Relaxed structures: ZnTe/In0.875Al0.125P on InAs0.3125P0.6875(110)

Each layer is strained to the substrate's lattice, and an alloy is one quasirandom cell.

Bulk In0.875Al0.125P, strained in its (110) plane (2 Al, 14 In and 16 P atoms), relaxed in r2SCAN+rVV10:
32
Lattice="8.4117 0 0 0 11.896 0 0 0 8.1375" pbc="T T T"
P 6.308 10.333 0.919
P 6.299 4.449 1.016
P 2.112 4.477 1.006
In 4.223 5.956 0.994
In 8.393 5.966 0.994
P 2.1 10.422 1.018
In 4.224 11.849 1.002
In 8.391 11.85 1.001
P 8.404 1.472 3.051
In 2.124 2.932 3.068
In 6.291 2.924 3.068
P 0.002 7.479 3.061
P 4.205 7.451 3.051
In 2.121 8.935 3.075
In 6.291 8.933 3.072
P 4.218 1.381 3.152
P 2.105 4.502 5.098
P 6.308 4.474 5.086
In 4.224 5.961 5.108
In 8.394 5.966 5.107
P 2.209 10.515 5.088
In 8.395 11.849 5.102
Al 4.221 11.862 5.104
P 6.203 10.425 5.185
P 4.207 1.407 7.021
P 0 1.498 7.12
In 2.123 2.934 7.105
In 6.29 2.928 7.104
P 4.312 7.545 7.119
P 8.304 7.572 7.106
In 2.12 8.933 7.099
Al 6.289 8.947 7.101

A superlattice of the two layers (4 Al, 28 In, 32 P, 32 Te and 32 Zn atoms), relaxed in r2SCAN:
128
Lattice="8.4117 0 0 0 11.896 0 0 0 33.8049" pbc="T T T"
Zn 4.216 0.123 0.918
Zn 8.383 6.171 0.91
Zn 8.398 0.127 0.996
Zn 4.232 6.154 0.954
Te 6.308 4.537 1.138
Te 2.102 4.586 1.105
Te 6.307 10.399 1.059
Te 2.102 10.476 1.193
Te 4.207 1.512 3.193
Te 8.408 1.518 3.248
Zn 2.103 3.064 3.264
Zn 6.306 3.053 3.305
Te 4.206 7.449 3.268
Te 8.41 7.44 3.251
Zn 2.099 8.971 3.339
Zn 6.31 8.976 3.284
Zn 0 0.088 5.448
Zn 4.205 0.091 5.413
Te 6.308 10.451 5.449
Te 2.104 4.479 5.471
Te 6.306 4.487 5.489
Zn 0.001 6.012 5.451
Zn 4.203 6.016 5.46
Te 2.103 10.451 5.49
Te 4.206 1.508 7.634
Te 8.41 1.515 7.65
Te 4.206 7.468 7.646
Te 8.41 7.466 7.64
Zn 6.308 9.004 7.647
Zn 2.105 3.04 7.666
Zn 6.305 3.041 7.674
Zn 2.103 8.997 7.671
Zn 4.207 0.07 9.832
Zn 8.411 0.068 9.834
Zn 0 6.021 9.832
Zn 4.206 6.021 9.833
Te 2.104 4.488 9.855
Te 6.308 4.489 9.859
Te 2.103 10.438 9.859
Te 6.309 10.434 9.85
Te 0 1.517 12.019
Te 4.207 1.511 12.029
Te 0 7.467 12.022
Te 4.207 7.468 12.019
Zn 2.106 3.048 12.057
Zn 6.307 3.047 12.055
Zn 2.104 8.999 12.055
Zn 6.309 9.001 12.057
Zn 4.209 0.061 14.213
Zn 8.41 0.06 14.189
Zn 0.001 6.01 14.196
Zn 4.207 6.012 14.19
Te 2.105 4.477 14.26
Te 6.308 4.478 14.252
Te 2.103 10.426 14.254
Te 6.31 10.42 14.269
Te 0.001 1.555 16.349
Te 4.209 1.551 16.39
Te 0.002 7.483 16.375
Te 4.208 7.493 16.359
Zn 2.104 3.127 16.549
Zn 6.313 3.131 16.536
Zn 2.103 9.066 16.531
Zn 6.313 9.066 16.562
P 2.108 4.361 18.519
P 6.308 4.371 18.5
P 2.106 10.345 18.467
P 6.31 10.341 18.509
In 4.206 5.795 18.631
In 0.004 11.759 18.621
In 0.004 5.798 18.668
In 4.206 11.756 18.676
P 8.41 1.428 20.616
In 2.125 2.873 20.606
In 6.292 2.868 20.567
P 0.003 7.438 20.615
P 4.207 7.404 20.589
In 2.123 8.89 20.556
In 6.293 8.888 20.609
P 4.215 1.344 20.753
P 6.309 4.42 22.6
P 2.105 4.457 22.631
P 2.209 10.45 22.603
In 4.227 5.915 22.657
In 8.392 5.919 22.664
P 6.201 10.365 22.738
Al 4.219 11.801 22.677
In 8.394 11.789 22.659
P 4.205 1.353 24.582
In 2.122 2.883 24.636
In 6.289 2.876 24.626
In 2.119 8.88 24.626
P 0 1.443 24.673
P 4.313 7.491 24.674
P 8.303 7.52 24.663
Al 6.288 8.893 24.651
P 6.307 10.281 26.601
P 2.11 4.424 26.678
P 6.299 4.394 26.683
In 4.222 5.901 26.69
In 8.392 5.912 26.688
P 2.1 10.366 26.69
In 4.223 11.796 26.699
In 8.391 11.799 26.701
In 2.12 2.881 28.736
In 6.292 2.871 28.735
In 2.12 8.875 28.745
In 6.292 8.869 28.739
P 4.216 1.332 28.841
P 8.403 1.415 28.759
P 0.002 7.415 28.762
P 4.204 7.386 28.757
P 6.308 4.422 30.761
P 2.103 4.451 30.769
In 4.224 5.904 30.835
In 8.393 5.91 30.826
P 6.202 10.377 30.838
P 2.207 10.466 30.756
Al 4.219 11.807 30.792
In 8.395 11.797 30.828
P 4.205 1.319 32.722
In 2.121 2.801 32.693
In 6.291 2.794 32.701
In 2.125 8.826 32.704
Al 6.285 8.844 32.678
P 4.316 7.485 32.847
P 8.302 7.527 32.812
P 0.001 1.413 32.873
